Relaxed structures from a DFT study of an O vacancy near the interface of Si2N2O on Si(001)

They can include metastable forms and reference structures, such as a clean host or a free molecule. Learned potentials proposed many of the starting structures, and made any amorphous part.

A periodic cell (H8N50O24Si161, charge +2), relaxed in r2SCAN:
243
Lattice="11.5491 0 0 0 11.5491 0 -0.0578 0.2343 28.0609" pbc="T T T"
N 11.42 0.194 0.117
N 3.469 3.198 0.411
Si 6.63 11.512 0.686
Si 5.898 7.672 0.758
Si 5.073 3.661 0.93
Si 9.485 4.039 0.862
Si 1.3 7.609 0.93
Si 1.448 0.122 0.981
Si 9.816 0.063 0.951
Si 10.439 7.619 1.058
Si 2.08 3.918 1.236
Si 5.876 1.811 2.115
Si 5.625 5.725 2.121
Si 1.883 9.627 2.092
Si 5.99 9.643 2.062
Si 9.604 2.038 2.222
Si 9.772 9.606 2.181
Si 9.624 5.843 2.337
Si 1.93 5.893 2.419
Si 1.698 1.951 2.459
Si 3.922 9.71 3.372
Si 3.857 1.89 3.498
Si 7.596 5.808 3.533
Si 7.81 9.594 3.54
Si 7.693 1.99 3.581
Si 0.064 9.635 3.629
Si 11.528 5.703 3.725
Si 3.88 5.922 3.672
Si 11.384 1.984 3.775
Si 3.878 3.867 4.863
Si 7.685 3.908 4.93
Si 7.682 7.717 4.944
Si 3.894 7.873 4.926
Si 3.847 11.556 4.879
Si 7.722 11.563 4.887
Si -0.005 7.712 4.988
Si 11.506 11.548 5.007
Si 11.517 3.864 5.117
Si 5.779 11.588 6.244
Si 1.982 3.867 6.291
Si 5.76 3.909 6.272
Si 9.602 7.723 6.333
Si 1.954 7.77 6.297
Si 5.778 7.802 6.329
Si 1.934 11.586 6.281
Si 9.582 11.561 6.338
Si 9.559 3.91 6.364
Si 5.77 1.981 7.616
Si 1.964 5.808 7.623
Si 5.754 5.827 7.646
Si 1.947 1.962 7.651
Si 9.588 1.965 7.673
Si 9.596 5.816 7.713
Si 1.919 9.688 7.67
Si 5.773 9.725 7.68
Si 9.581 9.659 7.703
Si -0.004 1.992 8.991
Si 3.86 2.001 9.002
Si 7.665 1.994 9.019
Si 0.029 5.795 8.988
Si 3.842 5.811 9.023
Si 7.659 5.822 9.043
Si -0.007 9.689 9.025
Si 3.843 9.72 9.036
Si 7.666 9.718 9.07
Si 0.017 7.721 10.322
Si 3.838 7.753 10.335
Si -0.007 0.095 10.367
Si 3.847 0.124 10.387
Si 7.668 0.119 10.418
Si 0.007 3.893 10.396
Si 3.826 3.896 10.415
Si 7.669 3.893 10.418
Si 7.652 7.761 10.363
Si 9.623 7.735 11.632
Si 9.623 0.119 11.729
Si 1.918 0.175 11.731
Si 5.73 7.732 11.71
Si 1.927 7.769 11.693
Si 5.74 0.141 11.782
Si 1.903 3.906 11.814
Si 5.74 3.885 11.79
Si 9.624 3.901 11.761
Si 9.628 9.666 12.938
Si 5.702 9.688 12.98
Si 1.91 9.753 12.954
Si 5.755 5.823 13.11
Si 1.925 5.885 13.11
Si 9.582 5.872 13.055
Si 9.665 1.998 13.181
Si 1.894 2.014 13.265
Si 5.728 2.028 13.259
Si 7.67 9.556 14.195
Si 3.783 9.73 14.328
Si -0.002 9.852 14.268
Si 11.497 6.023 14.387
Si 7.74 1.967 14.527
Si 3.856 5.832 14.496
Si 7.683 5.785 14.464
Si 3.796 2.016 14.705
Si -0.027 2.073 14.695
Si 7.661 11.391 15.571
Si 3.786 7.84 15.703
Si 7.583 7.76 15.718
Si -0.027 8.036 15.664
Si 7.831 3.911 15.916
Si -0.002 4.23 15.853
Si 3.808 11.475 15.901
Si 11.439 11.522 15.928
Si 3.813 4.045 16.069
Si 9.533 8.245 16.884
Si 5.856 10.707 16.877
Si 1.868 7.939 17.054
Si 5.646 8.195 17.061
Si 9.362 11.145 17.137
Si 5.891 3.709 17.216
Si 1.832 11.142 17.233
Si 9.742 4.452 17.343
Si 1.814 4.706 17.294
O 9.274 1.01 18.013
N 1.716 6.38 17.993
N 1.926 9.504 17.997
N 9.075 9.623 18.024
N 6.039 2.219 18.253
H 10.082 3.392 18.32
O 1.519 3.567 18.468
Si 9.746 6.636 18.459
O 5.311 7.3 18.451
N 1.915 0.685 18.599
N 6.289 4.718 18.645
Si 6.136 0.523 18.696
N 8.25 7.207 19.139
Si 1.696 2.242 19.362
Si 5.484 6.004 19.429
Si 8.27 8.92 19.446
Si 8.809 1.448 19.482
Si 6.587 3.271 19.502
Si 1.13 6.685 19.607
N 11.033 7.171 19.593
N 4.827 11.26 19.566
Si 3.296 0.402 19.709
Si 1.694 9.552 19.702
N 7.455 0.488 19.901
N 8.194 3 19.934
N 3.312 2.093 19.99
N 4.097 5.156 20.015
H 7.924 6.734 19.976
O 6.785 9.424 19.972
O 0.126 9.774 20.075
N 2.126 7.997 20.347
O 10.048 1.175 20.498
Si 4.061 3.447 20.675
N 1.345 5.449 20.702
Si 10.856 8.505 20.678
Si 5.471 10.109 20.736
N 2.548 10.718 20.681
N 0.704 2.579 20.829
O 5.649 3.111 20.85
O 6.188 6.514 20.886
N 9.252 8.961 20.876
Si 2.984 5.535 21.231
N 4.706 8.706 21.479
Si 7.414 0.427 21.628
Si 10.779 2.158 21.556
Si 8.349 3.296 21.628
Si 1.235 4.016 21.585
O 9.953 3.579 21.759
Si 3.063 8.21 21.822
N 2.941 3.929 21.858
H 7.512 4.433 21.908
N 5.92 11.255 21.99
Si 5.91 7.59 22.083
O 11.471 8.196 22.169
Si 8.684 9.38 22.404
Si 2.382 10.854 22.355
N 7.978 1.848 22.54
N 3.159 6.633 22.513
N 8.589 11.059 22.453
N 7.224 8.498 22.702
O 1.055 11.593 22.862
N 2.477 9.292 23.016
O 3.527 11.739 23.019
N 10.695 1.564 23.202
N 0.651 4.425 23.19
Si 5.096 0.425 23.279
Si 9.129 0.812 23.441
H 5.823 2.715 23.367
O 7.926 5.769 23.431
N 4.998 2.141 23.456
H 6.91 8.772 23.635
N 5.446 6.664 23.663
Si 11.06 8.132 23.727
N 9.701 9.191 23.846
Si 0.681 1.186 23.943
Si 3.838 6.095 24.02
N 10.47 6.577 24.013
N 2 2.35 24.19
Si 1.845 4.037 24.34
Si 11.197 5.09 24.341
N 3.497 4.419 24.431
Si 6.677 5.894 24.43
Si 3.747 2.657 24.475
Si 9.05 5.975 24.556
Si 2.056 9.341 24.676
N 0.832 8.081 24.844
N 5.595 11.505 24.822
N 9.73 4.476 25.013
H 1.418 10.59 24.952
Si 8.896 9.979 25.147
H 5.813 10.552 25.074
N 8.835 11.68 25.079
O 6.535 4.573 25.284
O 0.299 0.621 25.417
N 3.207 6.836 25.406
O 7.322 9.308 25.408
N 0.929 5.133 25.633
O 7.974 6.789 25.597
Si 1.521 6.829 25.827
O 3.245 9.362 25.835
Si 5.508 1.063 26.11
N 4.063 2.037 26.067
N 6.975 2.062 26.223
Si 8.447 1.127 26.474
N 9.894 2.095 26.536
Si 9.658 3.771 26.55
Si 7.951 8.261 26.51
O 9.367 9.109 26.5
Si 6.865 3.717 26.686
Si 3.426 7.982 26.68
Si 11.483 1.426 26.778
N 1.208 2.636 26.926
Si 2.888 2.184 27.346
Si 0.785 4.248 27.384
N 1.894 7.488 27.389
O 5.627 4.229 27.524
N 8.289 4.168 27.486
O 5.559 11.701 27.458
O 4.681 8 27.647
N 10.707 4.451 27.704
H 9.957 7.42 27.759
O 2.602 0.68 27.94
O 7.226 7.897 27.867
N 8.25 0.3 28.002

A periodic cell (H8N50O24Si161), relaxed in r2SCAN:
243
Lattice="11.5491 0 0 0 11.5491 0 -0.0578 0.2343 28.0609" pbc="T T T"
N 11.308 0.221 0.16
N 3.486 3.329 0.375
Si 9.492 3.907 0.714
Si 6.53 11.479 0.669
Si 5.895 7.569 0.788
Si 1.363 0.333 0.883
Si 1.323 7.773 0.922
Si 9.683 0.097 0.977
Si 5.081 3.674 0.963
Si 10.439 7.805 0.985
Si 2.056 4.023 1.146
Si 5.972 9.598 2.045
Si 1.882 9.81 2.038
Si 5.798 1.783 2.127
Si 9.607 5.864 2.078
Si 9.513 2.058 2.247
Si 5.565 5.701 2.188
Si 9.74 9.674 2.248
Si 1.653 2.081 2.41
Si 1.901 5.981 2.369
Si 7.629 5.807 3.445
Si 3.901 9.735 3.352
Si 3.787 1.902 3.491
Si 7.615 1.981 3.596
Si 11.454 5.773 3.602
Si 7.769 9.606 3.557
Si 0.077 9.746 3.614
Si 11.344 2.035 3.743
Si 3.808 5.927 3.692
Si 3.82 3.874 4.868
Si 7.659 3.931 4.898
Si 7.672 7.698 4.91
Si 11.521 7.764 4.918
Si 3.856 7.893 4.914
Si 3.822 11.571 4.876
Si 7.685 11.569 4.907
Si 11.499 0.069 5.014
Si 11.463 3.942 5.049
Si 1.919 0.058 6.292
Si 5.747 0.053 6.254
Si 1.916 3.889 6.271
Si 5.73 3.932 6.25
Si 9.53 3.931 6.339
Si 9.593 7.746 6.299
Si 1.914 7.783 6.273
Si 5.759 7.798 6.299
Si 9.565 11.586 6.335
Si 1.917 1.988 7.649
Si 5.752 2.003 7.61
Si 1.931 5.823 7.612
Si 5.727 5.837 7.638
Si 9.57 1.988 7.667
Si 9.578 5.836 7.692
Si 1.89 9.693 7.661
Si 5.755 9.719 7.666
Si 9.568 9.67 7.69
Si 3.84 2.018 8.996
Si 7.648 2.002 9.017
Si 11.523 1.993 8.996
Si 0.004 5.798 8.985
Si 3.815 5.814 9.017
Si 7.642 5.83 9.03
Si 3.823 9.711 9.024
Si 11.522 9.687 9.027
Si 7.65 9.717 9.059
Si 0.001 7.718 10.328
Si 3.821 7.751 10.337
Si -0.022 0.09 10.371
Si 3.832 0.122 10.372
Si 7.655 0.115 10.414
Si -0.009 3.894 10.4
Si 3.813 3.901 10.42
Si 7.657 3.898 10.416
Si 7.639 7.76 10.364
Si 9.609 7.726 11.641
Si 9.609 0.105 11.736
Si 1.911 0.161 11.732
Si 5.717 7.722 11.716
Si 1.915 7.756 11.7
Si 5.724 0.125 11.781
Si 1.891 3.896 11.82
Si 5.731 3.879 11.797
Si 9.609 3.891 11.768
Si 1.907 9.738 12.964
Si 5.695 9.673 12.995
Si 9.622 9.652 12.955
Si 5.747 5.813 13.124
Si 1.923 5.87 13.122
Si 9.574 5.858 13.064
Si 9.654 1.982 13.187
Si 1.89 1.997 13.271
Si 5.72 2.01 13.264
Si 7.667 9.541 14.217
Si -0.002 9.821 14.288
Si 11.493 5.99 14.395
Si 3.776 9.696 14.351
Si 7.732 1.942 14.541
Si 3.853 5.803 14.52
Si 7.678 5.778 14.479
Si 3.792 1.991 14.72
Si 11.516 2.039 14.7
Si 7.661 11.368 15.603
Si 7.597 7.749 15.749
Si 3.786 7.803 15.737
Si -0.02 7.993 15.677
Si 7.824 3.895 15.918
Si 0.005 4.191 15.857
Si 3.801 11.445 15.917
Si 11.44 11.491 15.947
Si 3.814 4.01 16.102
Si 9.559 8.214 16.922
Si 5.849 10.699 16.909
Si 1.859 7.868 17.089
Si 5.654 8.181 17.092
Si 5.905 3.697 17.249
Si 9.37 11.118 17.175
Si 9.744 4.419 17.333
Si 1.803 4.649 17.335
Si 1.831 11.108 17.261
O 9.299 1.011 18.005
N 1.695 6.307 18.039
N 1.915 9.448 17.984
N 9.105 9.587 18.061
N 6.096 2.214 18.274
H 10.089 3.344 18.287
O 1.493 3.515 18.501
Si 9.77 6.578 18.483
O 5.335 7.285 18.476
N 1.936 0.667 18.605
Si 6.165 0.514 18.732
N 6.327 4.716 18.654
N 8.261 7.147 19.124
Si 1.734 2.211 19.422
Si 8.866 1.471 19.488
Si 6.659 3.277 19.52
Si 5.517 5.994 19.469
Si 8.303 8.851 19.488
N 4.869 11.228 19.614
Si 3.323 0.349 19.711
Si 1.129 6.558 19.696
N 11.03 7.042 19.656
Si 1.666 9.457 19.688
N 7.511 0.494 19.878
O 6.824 9.402 19.933
N 3.382 2.057 19.96
N 8.261 3.029 19.974
N 4.119 5.135 20.005
H 7.942 6.68 19.969
O 0.085 9.656 20.021
N 2.121 7.914 20.348
O 10.14 1.178 20.446
N 2.525 10.636 20.605
Si 4.13 3.412 20.665
Si 10.855 8.407 20.722
N 1.358 5.324 20.806
Si 5.527 10.032 20.758
N 0.822 2.491 20.943
O 5.723 3.121 20.856
O 6.241 6.484 20.915
N 9.236 8.793 20.949
Si 3.021 5.469 21.26
N 4.736 8.629 21.458
Si 7.51 0.358 21.595
Si 10.859 2.073 21.597
Si 8.453 3.283 21.69
O 10.066 3.507 21.79
Si 1.356 3.902 21.791
Si 3.094 8.137 21.813
N 3.072 3.87 21.884
N 6.044 11.16 21.996
H 7.714 4.46 22.126
Si 5.907 7.503 22.176
O -0.012 8.213 22.185
Si 2.423 10.782 22.279
N 8.738 11 22.331
N 8.05 1.79 22.496
N 3.13 6.582 22.521
Si 8.701 9.319 22.481
O 3.621 11.726 22.719
N 7.166 8.552 22.759
O 1.081 11.441 22.838
N 2.576 9.258 22.988
Si 5.137 0.336 23.223
N 10.76 1.434 23.223
Si 9.144 0.73 23.418
N 5.177 2.046 23.393
H 6.052 2.551 23.387
N 0.823 4.26 23.439
H 6.736 9.029 23.553
N 5.392 6.583 23.652
Si 11.086 8.067 23.736
O 7.922 6.076 23.838
Si 0.818 1.09 23.9
N 10.537 6.476 23.881
N 9.734 9.128 23.912
N 2.211 2.125 23.976
Si 3.796 6.006 24.039
Si 3.886 2.623 24.308
N 3.51 4.332 24.444
Si 11.316 5.091 24.412
Si 2.16 9.363 24.637
Si 1.903 3.685 24.672
Si 9.21 5.923 24.762
Si 6.589 6.167 24.778
N 0.851 8.216 24.847
N 5.392 11.368 24.824
H 1.743 10.696 24.94
N 8.495 11.565 24.898
N 9.866 4.333 24.985
H 5.166 10.434 25.14
O 6.527 4.618 25.325
Si 9.153 10.014 25.277
N 3.159 6.785 25.435
O 0.545 0.699 25.456
O 3.417 9.309 25.738
N 0.63 5.539 25.88
Si 1.464 6.988 25.888
N 4.124 2.097 25.979
O 7.983 9.13 26.02
Si 5.413 0.999 26.068
N 6.854 1.993 26.123
O 8.969 6.683 26.183
N 9.777 1.738 26.31
N 1.634 3.257 26.336
O 10.349 10.478 26.296
Si 8.236 0.994 26.356
Si 9.751 3.435 26.432
Si 7.609 7.584 26.407
Si 10.945 0.462 26.537
Si 6.865 3.66 26.617
Si 3.489 7.959 26.652
Si 2.933 2.44 27.151
Si 0.783 4.424 27.258
N 8.37 3.892 27.364
N 1.941 7.691 27.403
O 5.437 11.681 27.456
O 5.782 4.214 27.638
O 4.723 7.979 27.648
H 9.975 8.172 27.637
N 10.78 3.967 27.689
O 2.389 1.017 27.781
N 8.122 0.295 27.993
O 7.218 7.549 27.985

A periodic cell (H8N50O24Si161, charge +2), relaxed in r2SCAN:
243
Lattice="11.5491 0 0 0 11.5491 0 -0.0578 0.2343 28.0609" pbc="T T T"
N 11.43 0.19 0.134
N 3.49 3.22 0.347
Si 6.631 11.512 0.698
Si 5.113 3.707 0.787
Si 9.469 4.019 0.838
Si 5.958 7.729 0.775
Si 1.372 7.606 0.9
Si 1.458 0.124 0.995
Si 9.824 0.054 0.963
Si 10.505 7.634 1.063
Si 2.108 3.924 1.204
Si 5.89 1.865 2.048
Si 5.663 5.741 2.062
Si 1.907 9.628 2.091
Si 5.978 9.674 2.098
Si 9.613 2.039 2.22
Si 9.796 9.602 2.192
Si 9.644 5.842 2.302
Si 1.721 1.97 2.447
Si 1.96 5.893 2.401
Si 3.927 9.735 3.389
Si 3.887 1.92 3.466
Si 7.618 5.816 3.505
Si 7.823 9.601 3.541
Si 7.691 2.005 3.555
Si 3.92 5.925 3.634
Si 0.087 9.645 3.631
Si -0.003 5.708 3.698
Si 11.403 2.004 3.762
Si 3.897 3.886 4.846
Si 3.861 0.044 4.868
Si 7.696 3.922 4.91
Si 7.691 7.72 4.933
Si 3.91 7.873 4.908
Si 7.727 11.581 4.872
Si 0.007 7.714 4.974
Si 11.524 11.568 4.996
Si 11.531 3.881 5.107
Si 5.789 0.057 6.238
Si 1.949 0.066 6.273
Si 1.998 3.887 6.278
Si 5.774 3.927 6.261
Si 9.567 3.927 6.349
Si 9.611 7.732 6.319
Si 1.968 7.776 6.281
Si 5.787 7.811 6.319
Si 9.592 11.583 6.321
Si 1.954 1.987 7.645
Si 5.777 2 7.608
Si 1.97 5.823 7.618
Si 5.758 5.842 7.641
Si 1.93 9.703 7.648
Si 9.594 1.984 7.662
Si 9.6 5.831 7.705
Si 5.777 9.738 7.668
Si 9.586 9.676 7.684
Si 0 2.015 8.98
Si 3.866 2.023 8.995
Si 7.671 2.013 9.011
Si 0.032 5.813 8.981
Si 3.846 5.831 9.021
Si 7.663 5.841 9.038
Si -0.001 9.706 9.006
Si 3.846 9.736 9.026
Si 7.671 9.735 9.056
Si -0.007 0.113 10.349
Si 0.015 7.743 10.314
Si 3.834 7.775 10.335
Si 3.846 0.143 10.375
Si 7.668 0.136 10.406
Si 0.005 3.913 10.39
Si 3.826 3.916 10.412
Si 7.668 3.912 10.414
Si 7.651 7.781 10.358
Si 9.621 7.758 11.63
Si 9.623 0.138 11.716
Si 1.914 0.197 11.716
Si 1.919 7.792 11.694
Si 5.728 7.758 11.71
Si 5.737 0.16 11.771
Si 1.898 3.927 11.809
Si 5.738 3.907 11.788
Si 9.621 3.922 11.757
Si 9.623 9.692 12.936
Si 1.898 9.783 12.95
Si 5.698 9.716 12.982
Si 5.746 5.847 13.108
Si 1.912 5.903 13.111
Si 9.575 5.892 13.052
Si 9.659 2.016 13.17
Si 1.884 2.031 13.255
Si 5.718 2.046 13.251
Si 7.667 9.592 14.2
Si 3.771 9.755 14.324
Si -0.013 9.887 14.271
Si 11.482 6.041 14.393
Si 7.732 1.988 14.516
Si 3.845 5.849 14.495
Si 7.673 5.816 14.463
Si 3.781 2.026 14.696
Si 11.512 2.092 14.688
Si 7.649 11.427 15.584
Si 7.583 7.795 15.717
Si 3.769 7.862 15.694
Si 11.515 8.065 15.657
Si 7.813 3.931 15.903
Si -0.022 4.239 15.857
Si 3.784 11.494 15.908
Si 11.415 11.558 15.941
Si 3.791 4.049 16.062
Si 9.533 8.303 16.88
Si 5.838 10.732 16.879
Si 5.634 8.223 17.04
Si 1.853 7.954 17.053
Si 5.871 3.703 17.197
Si 1.803 11.158 17.244
Si 9.338 11.209 17.171
Si 9.712 4.482 17.337
Si 1.792 4.713 17.297
N 1.698 6.389 17.989
N 1.896 9.516 18.004
N 9.072 9.671 18.04
O 9.225 1.078 18.064
N 6.029 2.229 18.275
H 9.999 3.443 18.359
Si 9.744 6.673 18.433
O 5.28 7.319 18.421
O 1.49 3.581 18.48
N 1.88 0.701 18.613
N 6.243 4.724 18.615
Si 6.11 0.527 18.715
N 8.243 7.241 19.09
Si 1.651 2.256 19.377
Si 5.449 6.018 19.386
Si 8.748 1.517 19.531
Si 6.514 3.307 19.519
Si 8.272 8.938 19.451
Si 1.109 6.693 19.603
N 11.016 7.179 19.588
N 4.798 11.263 19.579
Si 3.265 0.41 19.718
Si 1.668 9.549 19.711
N 7.415 0.531 19.938
H 7.884 6.747 19.9
N 3.27 2.103 20.011
N 4.066 5.189 20.018
O 6.78 9.441 19.973
N 8.094 3.08 20.072
O 0.105 9.767 20.107
N 2.109 7.995 20.349
O 9.972 1.255 20.555
Si 4.009 3.471 20.68
N 1.31 5.459 20.703
Si 10.841 8.489 20.707
Si 5.44 10.074 20.731
N 2.524 10.718 20.678
N 0.634 2.622 20.847
O 6.255 6.496 20.787
O 5.599 3.164 20.877
N 9.234 8.936 20.896
Si 2.946 5.562 21.234
N 4.701 8.635 21.445
Si 10.732 2.204 21.623
Si 1.206 4.04 21.605
Si 7.378 0.36 21.654
Si 8.262 3.195 21.767
Si 3.049 8.191 21.831
O 9.822 3.599 21.903
N 2.907 3.951 21.862
Si 5.927 7.521 22.023
N 5.887 11.192 22.002
O 11.465 8.158 22.188
H 7.171 4.222 22.421
Si 8.67 9.33 22.44
Si 2.355 10.851 22.35
N 3.092 6.63 22.542
N 8.582 11.02 22.453
N 7.903 1.774 22.623
N 7.194 8.456 22.704
O 1.012 11.557 22.863
O 3.49 0.223 22.986
N 2.509 9.303 23.011
N 10.661 1.546 23.232
N 0.626 4.403 23.208
Si 5.062 0.37 23.288
N 5.495 6.304 23.387
Si 9.114 0.748 23.477
N 4.999 2.091 23.459
O 8.096 6.008 23.519
H 5.887 2.546 23.629
Si 6.728 5.247 23.735
H 6.97 8.542 23.699
Si 11.095 8.121 23.765
N 9.718 9.173 23.868
Si 0.657 1.148 23.955
Si 3.878 6.001 23.974
N 10.52 6.594 24.136
N 1.975 2.311 24.177
Si 1.827 4.002 24.357
N 3.488 4.35 24.428
Si 11.18 5.088 24.362
Si 3.72 2.591 24.467
Si 2.133 9.345 24.686
Si 9.08 6.073 24.79
N 5.565 11.427 24.821
N 0.907 8.098 24.853
O 6.712 4.359 25.048
N 9.723 4.472 25.028
H 1.56 10.625 24.975
H 5.841 10.481 25.052
N 8.816 11.646 25.085
Si 8.932 9.952 25.191
O 0.292 0.572 25.427
N 3.308 6.796 25.367
O 7.428 9.193 25.476
N 0.963 5.117 25.639
Si 1.604 6.815 25.803
O 3.348 9.322 25.809
O 8.412 6.802 26.044
Si 5.493 0.984 26.118
N 4.053 1.971 26.054
N 6.958 1.98 26.213
Si 8.447 1.088 26.486
N 9.897 2.055 26.524
Si 9.665 3.731 26.539
Si 6.889 3.658 26.58
Si 3.54 7.938 26.648
O 9.476 9.285 26.603
Si 8.144 8.282 26.675
Si 11.486 1.398 26.782
N 1.207 2.617 26.909
Si 2.889 2.171 27.331
O 5.621 4.246 27.336
Si 0.785 4.235 27.373
N 2.003 7.461 27.369
N 8.275 4.089 27.461
O 5.557 11.636 27.47
O 4.806 7.983 27.599
N 10.704 4.418 27.698
H 10.026 7.482 27.76
N 8.253 0.293 28.025
O 2.61 0.677 27.951
O 7.357 8.073 28.042

A periodic cell (H8N50O24Si161, charge +1, net moment 1 μB), relaxed in r2SCAN:
243
Lattice="11.5491 0 0 0 11.5491 0 -0.0578 0.2343 28.0609" pbc="T T T"
N 11.441 0.19 0.132
N 3.491 3.191 0.408
Si 5.94 7.725 0.743
Si 6.647 11.529 0.693
Si 5.099 3.675 0.899
Si 9.512 4.024 0.876
Si 1.343 7.601 0.919
Si 1.466 0.121 0.992
Si 9.833 0.063 0.954
Si 10.483 7.636 1.077
Si 2.1 3.916 1.217
Si 5.897 1.834 2.111
Si 5.657 5.75 2.087
Si 1.906 9.624 2.097
Si 5.989 9.669 2.079
Si 9.637 2.033 2.239
Si 9.796 9.612 2.196
Si 9.654 5.844 2.332
Si 1.958 5.888 2.415
Si 1.722 1.959 2.46
Si 3.936 9.725 3.387
Si 3.882 1.899 3.496
Si 7.62 5.814 3.52
Si 7.823 9.599 3.541
Si 7.715 1.994 3.581
Si 0.088 9.64 3.637
Si 0.004 5.707 3.723
Si 3.916 5.926 3.654
Si 11.414 1.983 3.785
Si 3.903 3.877 4.858
Si 7.706 3.916 4.925
Si 7.7 7.718 4.94
Si 3.914 7.872 4.922
Si 3.864 11.57 4.887
Si 7.74 11.567 4.889
Si 0.017 7.712 4.99
Si 11.534 11.55 5.018
Si -0.008 3.869 5.119
Si 5.798 11.591 6.249
Si 2.006 3.873 6.291
Si 5.783 3.912 6.271
Si 9.62 7.724 6.331
Si 1.977 7.77 6.298
Si 5.797 7.802 6.328
Si 1.957 11.592 6.294
Si 9.602 11.564 6.339
Si 9.579 3.914 6.362
Si 5.789 1.985 7.618
Si 1.982 5.81 7.626
Si 5.772 5.828 7.647
Si 1.966 1.971 7.656
Si 9.606 1.969 7.673
Si 9.614 5.818 7.714
Si 1.941 9.688 7.673
Si 5.791 9.724 7.681
Si 9.599 9.66 7.702
Si 0.013 1.995 8.992
Si 3.879 2.003 9.007
Si 7.684 1.995 9.022
Si 0.046 5.795 8.989
Si 3.86 5.811 9.026
Si 7.677 5.822 9.045
Si 0.011 9.688 9.025
Si 3.863 9.718 9.041
Si 7.684 9.717 9.071
Si 0.032 7.72 10.325
Si 3.854 7.751 10.339
Si 0.009 0.095 10.366
Si 3.863 0.124 10.389
Si 7.684 0.118 10.419
Si 0.021 3.894 10.399
Si 3.843 3.896 10.42
Si 7.685 3.893 10.423
Si 7.668 7.76 10.366
Si 9.639 7.732 11.637
Si 9.639 0.117 11.731
Si 1.932 0.173 11.732
Si 5.746 7.728 11.714
Si 1.941 7.767 11.696
Si 5.755 0.138 11.785
Si 1.917 3.904 11.818
Si 5.755 3.883 11.796
Si 9.639 3.899 11.767
Si 9.642 9.664 12.942
Si 5.715 9.685 12.982
Si 1.921 9.751 12.955
Si 5.768 5.82 13.116
Si 1.936 5.883 13.114
Si 9.595 5.868 13.062
Si 9.679 1.994 13.185
Si 1.906 2.01 13.268
Si 5.741 2.023 13.264
Si 7.683 9.549 14.196
Si 3.793 9.726 14.33
Si 0.011 9.85 14.274
Si 11.509 6.021 14.394
Si 7.753 1.959 14.532
Si 3.867 5.829 14.5
Si 7.696 5.778 14.472
Si 3.806 2.007 14.709
Si -0.015 2.068 14.701
Si 7.67 11.382 15.573
Si 3.79 7.837 15.706
Si 7.595 7.755 15.721
Si -0.018 8.035 15.671
Si 7.838 3.901 15.924
Si 0.006 4.226 15.859
Si 3.817 11.465 15.908
Si 11.451 11.518 15.937
Si 3.819 4.038 16.07
Si 9.541 8.243 16.894
Si 5.866 10.696 16.881
Si 1.874 7.932 17.066
Si 5.654 8.185 17.06
Si 9.369 11.134 17.141
Si 5.892 3.69 17.219
Si 1.842 11.131 17.248
Si 1.821 4.698 17.303
Si 9.75 4.449 17.351
O 9.271 1.004 18.006
N 1.717 6.372 17.996
N 1.928 9.495 18.009
N 9.082 9.618 18.032
N 6.037 2.199 18.254
H 10.099 3.385 18.318
O 5.311 7.278 18.434
O 1.538 3.546 18.462
Si 9.757 6.635 18.469
N 1.93 0.673 18.609
N 6.284 4.7 18.64
Si 6.137 0.501 18.708
N 8.261 7.209 19.135
Si 1.715 2.23 19.373
Si 5.492 5.994 19.431
Si 8.812 1.429 19.481
Si 6.59 3.255 19.501
Si 8.28 8.916 19.468
Si 1.13 6.675 19.617
N 11.036 7.168 19.599
N 4.831 11.228 19.57
Si 3.31 0.385 19.724
Si 1.698 9.538 19.721
N 7.458 0.473 19.901
N 8.202 2.988 19.917
N 3.334 2.079 19.996
N 4.105 5.153 20.033
H 7.913 6.732 19.961
O 6.788 9.409 19.983
O 0.131 9.758 20.098
N 2.128 7.98 20.348
O 10.06 1.151 20.483
Si 4.068 3.442 20.689
N 1.341 5.418 20.684
Si 10.854 8.492 20.708
N 2.557 10.707 20.695
N 0.721 2.555 20.828
O 6.233 6.513 20.844
Si 5.469 10.07 20.759
O 5.662 3.107 20.855
N 9.254 8.963 20.895
Si 2.973 5.526 21.24
Si 10.797 2.122 21.55
N 4.708 8.659 21.494
Si 7.409 0.413 21.631
Si 8.382 3.285 21.607
Si 1.227 4 21.597
O 9.983 3.553 21.727
Si 3.056 8.181 21.839
N 2.937 3.916 21.859
H 7.588 4.466 21.871
N 5.911 11.246 21.988
Si 5.925 7.527 22.11
O 11.463 8.157 22.186
Si 8.675 9.363 22.439
Si 2.382 10.83 22.374
N 7.982 1.85 22.519
N 3.081 6.615 22.532
N 8.582 11.052 22.458
N 7.223 8.472 22.718
O 1.061 11.59 22.859
N 2.454 9.266 23.015
O 3.533 11.67 23.081
N 10.693 1.544 23.196
H 5.728 2.742 23.248
N 0.632 4.407 23.193
Si 5.102 0.391 23.302
Si 9.121 0.808 23.442
N 4.968 2.103 23.453
O 7.963 5.869 23.484
N 5.467 6.47 23.527
H 7.025 8.545 23.72
Si 6.538 5.155 23.797
Si 11.037 8.081 23.75
Si 0.675 1.171 23.948
N 9.722 9.2 23.866
Si 3.863 6.064 23.995
N 10.421 6.549 24.031
N 1.98 2.338 24.196
Si 11.133 5.074 24.324
Si 1.822 4.03 24.354
N 3.484 4.39 24.434
Si 3.724 2.632 24.472
Si 8.974 6.015 24.709
Si 2.04 9.31 24.678
N 5.639 11.489 24.835
N 0.831 8.044 24.853
H 1.392 10.555 24.949
N 9.698 4.454 25.036
H 5.894 10.541 25.084
N 8.831 11.7 25.072
Si 8.937 9.998 25.18
O 6.737 4.628 25.32
O 0.299 0.603 25.424
N 3.239 6.818 25.387
O 7.425 9.243 25.452
N 0.925 5.112 25.632
Si 1.547 6.801 25.817
O 3.241 9.345 25.825
O 8.435 6.839 25.979
Si 5.533 1.061 26.113
N 4.066 2.008 26.059
N 6.99 2.059 26.232
Si 8.46 1.133 26.478
N 9.916 2.085 26.558
Si 9.669 3.764 26.569
Si 8.131 8.294 26.621
O 9.457 9.313 26.598
Si 6.907 3.73 26.674
Si 3.47 7.961 26.657
Si -0.051 1.415 26.785
N 1.227 2.621 26.935
Si 2.907 2.171 27.344
Si 0.799 4.243 27.366
N 1.941 7.46 27.386
O 5.635 4.216 27.486
O 5.57 11.709 27.473
N 8.311 4.109 27.552
O 4.733 8.013 27.621
N 10.73 4.441 27.722
H 10.006 7.495 27.772
N 8.263 0.319 28.021
O 2.624 0.673 27.957
O 7.316 8.06 27.976
